Relaxed structures: Fm-3m La(100) on Pm-3m YZn(110)

4 cells of La(100) on 3 of YZn(110), with [001] along [1-10]; the film is strained by +1.4% and −4.4% in the plane and +3.5% along its normal. The learned potential PET-MAD placed the film on the substrate, for up to three pairs of terminations. DFT then relaxed up to 6 Å on each side of the interface, with the rest of the substrate held and the rest of the film rigid, and the same atoms of each slab alone.

The interface (La20Y15Zn15), relaxed in r2SCAN+rVV10:
50
Lattice="0 5.0246 0 -10.6588 0 0 0 0 38.4" pbc="T T F"
Y -7.109 5.019 7.517
Y -3.556 5.019 7.517
Y -0.003 5.019 7.517
Zn -8.884 2.506 7.571
Zn -5.332 2.506 7.571
Zn -1.779 2.506 7.571
Y -10.655 2.509 10.012
Y -7.102 2.509 10.012
Y -3.549 2.509 10.012
Zn -8.879 5.024 9.962
Zn -5.326 5.024 9.962
Zn -1.773 5.024 9.962
Y -7.106 0 12.503
Y -3.553 0 12.503
Y 0 0 12.503
Zn -8.882 2.512 12.503
Zn -5.329 2.512 12.503
Zn -1.777 2.512 12.503
Y -7.063 2.514 14.949
Y -0.041 2.514 14.945
Zn -8.881 0.003 14.98
Zn -5.294 0.003 14.984
Zn -1.812 0.003 14.982
Y -3.553 2.515 15.169
Zn -8.884 2.513 17.23
Y -10.648 0.001 17.405
Y -7.118 0.001 17.41
Y -3.554 0.005 17.572
Zn -5.551 2.514 17.828
Zn -1.557 2.513 17.816
La -8.866 2.525 20.248
La -3.547 2.525 20.217
La -6.077 0.012 20.639
La -1.008 0.015 20.635
La -6.27 2.533 22.998
La -0.816 2.528 22.997
La -8.872 0.001 23.071
La -3.541 0.023 23.209
La -6.206 0.007 25.735
La -0.877 0.007 25.735
La -8.871 2.519 25.735
La -3.541 2.519 25.735
La -6.209 2.508 28.549
La -0.88 2.508 28.549
La -8.874 5.021 28.549
La -3.544 5.021 28.549
La -8.884 2.502 30.937
La -3.555 2.502 30.937
La -6.22 5.014 30.937
La -0.89 5.014 30.937

The strained slab of Fm-3m La(100) alone (La20), relaxed in r2SCAN+rVV10:
20
Lattice="0 5.0246 0 -10.6588 0 0 0 0 24" pbc="T T F"
La -6.192 0.041 7.03
La -0.862 0.041 7.031
La -8.857 2.553 7.035
La -3.527 2.553 7.035
La -8.856 0.04 9.482
La -3.526 0.04 9.482
La -6.191 2.553 9.485
La -0.861 2.553 9.486
La -6.191 0.04 12.012
La -0.862 0.04 12.012
La -8.856 2.552 12.012
La -3.527 2.552 12.012
La -8.859 0.029 14.825
La -3.53 0.029 14.825
La -6.194 2.541 14.825
La -0.865 2.541 14.825
La -6.205 0.022 17.214
La -0.876 0.022 17.214
La -8.87 2.534 17.214
La -3.54 2.534 17.214
